Relaxed structures from a DFT study of interstitial O in amorphous In-Ga oxide (In:Ga = 3:1)

They can include metastable forms and reference structures, such as a clean host or a free molecule. Learned potentials proposed many of the starting structures, and made any amorphous part.

A periodic cell (Ga18In54O109, charge -2), relaxed in HSE06:
181
Lattice="13.272 0 0 0 13.272 0 0 0 13.272" pbc="T T T"
O 5.825 2.309 0.004
O 8.716 7.409 0.096
O 8.58 4.836 0.206
O 4.996 12.834 0.243
O 7.852 12.804 0.236
O 3.244 2.31 0.398
O 3.723 5.146 0.435
O 9.037 9.939 0.398
O 11.489 2.696 0.497
O 1.073 7.052 0.471
O 3.128 10.393 0.561
O 5.979 7.179 0.848
In 12.201 0.398 0.878
Ga 12.81 10.665 0.938
In 9.522 11.81 1.105
In 12.659 4.271 1.156
Ga 7.463 6.038 1.181
O 5.969 10.319 1.194
In 6.625 0.785 1.412
O 1.431 4.13 1.428
O 11.331 5.845 1.422
In 9.683 2.556 1.482
In 12.574 7.601 1.475
In 4.622 3.52 1.6
In 1.698 1.98 1.732
Ga 9.123 8.565 1.668
O 6.477 4.567 1.819
In 4.265 11.619 1.893
In 2.329 6.004 2.017
O 11.49 11.426 1.95
In 5.121 8.601 2.177
O 0.193 9.464 2.18
O 10.876 8.535 2.292
O 0.353 0.602 2.477
O 10.805 0.96 2.457
O 3.144 7.888 2.514
O 8.181 1.63 2.606
O 8.565 6.767 2.603
O 5.627 2.134 2.769
Ga 10.071 5.684 2.763
O 9.328 4.04 2.907
O 5.811 12.763 2.927
O 7.946 9.179 3.029
O 8.731 11.932 3.003
O 3.106 2.579 3.1
O 12.408 3.674 3.126
O 0.515 6.635 3.171
In 7.295 3.417 3.424
In 6.91 11.001 3.416
O 3.049 12.74 3.39
O 3.712 5.181 3.498
O 4.812 10.297 3.565
In 11.62 10.122 3.655
In 12.178 1.772 3.83
O 5.918 7.504 3.776
In 1.535 8.533 3.824
In 4.441 1.018 4.038
In 9.172 0.344 4.096
In 1.093 12.709 4.201
Ga 7.684 7.792 4.261
O 10.836 6.069 4.442
In 12.865 5.126 4.503
O 1.824 10.476 4.509
Ga 3.224 3.761 4.612
O 12.528 11.815 4.738
In 4.477 6.609 4.9
O 0.512 1.257 5.022
O 12.999 9.037 5.031
O 6.248 3.845 5.062
O 1.489 4.277 5.142
O 10.333 9.364 5.123
In 3.677 11.299 5.105
O 10.813 1.059 5.204
O 7.751 1.167 5.377
O 8.008 6.253 5.373
O 2.642 7.564 5.498
O 3.543 2.239 5.593
O 7.123 11.152 5.634
Ga 9.598 5.386 5.695
O 9.717 12.065 5.744
O 4.721 13.047 5.751
O 9.237 3.66 5.853
O 7.891 8.777 5.898
O 12.193 3.603 6.032
In 11.499 7.858 5.983
Ga 9.014 10.362 6.062
Ga 0.428 10.522 6.111
Ga 11.429 12.623 6.16
O 3.84 5.103 6.329
O 13.037 6.359 6.268
O 1.588 12.082 6.324
In 0.802 2.647 6.45
In 6.734 13.057 6.444
In 7.337 2.995 6.587
In 1.843 5.823 6.608
O 5.469 7.445 6.627
O 4.271 10.089 6.62
In 10.523 2.354 6.9
Ga 7.018 6.49 6.94
In 6.223 9.484 6.888
O 10.377 6.23 7.151
O 12.249 11.223 7.23
In 3.983 1.424 7.446
In 3.059 8.679 7.419
O 11.743 0.675 7.529
O 6.05 1.62 7.606
O 1.157 9.573 7.608
O 6.628 4.808 7.705
In 12.2 5.032 7.796
O 1.774 1.536 7.949
O 0.96 4.256 7.904
Ga 4.768 4.709 7.923
O 11.392 8.551 7.987
O 9.309 10.318 7.981
O 8.721 2.27 8.17
In 1.584 12.733 8.223
O 1.984 7.027 8.27
O 7.698 7.321 8.422
O 7.096 12.608 8.444
O 3.88 3.248 8.525
Ga 11.173 10.398 8.496
O 3.624 12.854 8.5
O 11.112 3.51 8.569
O 6.092 10.202 8.842
In 9.736 7.354 8.892
In 0.208 8.17 8.881
O 4.8 5.885 9.345
In 1.976 3.231 9.418
O 12.353 6.413 9.374
O 3.836 8.633 9.393
In 11.749 0.422 9.538
In 7.188 1.379 9.45
In 5.255 12.089 9.462
In 8.601 11.579 9.556
O 10.762 11.817 9.694
In 9.516 3.605 9.838
In 6.786 6.119 10.046
O 0.41 12.612 9.97
In 3.068 6.79 10.121
O 12.372 9.632 10.063
Ga 5.355 9.201 10.21
O 0.051 2.007 10.258
O 8.917 5.84 10.282
O 7.575 3.221 10.459
O 8.395 0.098 10.616
O 5.559 0.567 10.565
O 2.031 5 10.719
O 9.831 8.587 10.668
O 10.617 1.572 10.838
O 1.134 7.674 10.844
O 6.486 8.033 11.045
O 2.731 2.343 11.155
In 13.258 5.973 11.2
O 7.644 10.7 11.213
O 10.858 4.386 11.293
O 4.872 10.799 11.253
In 0.073 11.007 11.295
In 1.283 0.795 11.464
Ga 11.48 8.685 11.451
O 1.938 10.184 11.452
In 12.068 2.802 11.745
O 2.914 12.921 11.754
O 6.118 5.297 11.91
Ga 9.334 0.687 12.028
In 8.191 8.878 11.974
O 3.756 7.466 12.055
In 4.384 1.176 12.163
O 11.688 7.041 12.23
Ga 3.273 11.211 12.196
In 9.882 5.914 12.271
O 0.132 4.348 12.424
In 7.244 3.555 12.471
In 2.274 3.939 12.579
In 2.058 8.511 12.68
O 12.409 9.603 12.748
In 6.463 11.467 12.745
Ga 4.948 6.338 12.853
O 8.712 2.11 12.987
O 10.582 12.996 13.003
O 0.117 12.062 13.141
O 0.449 1.582 13.167
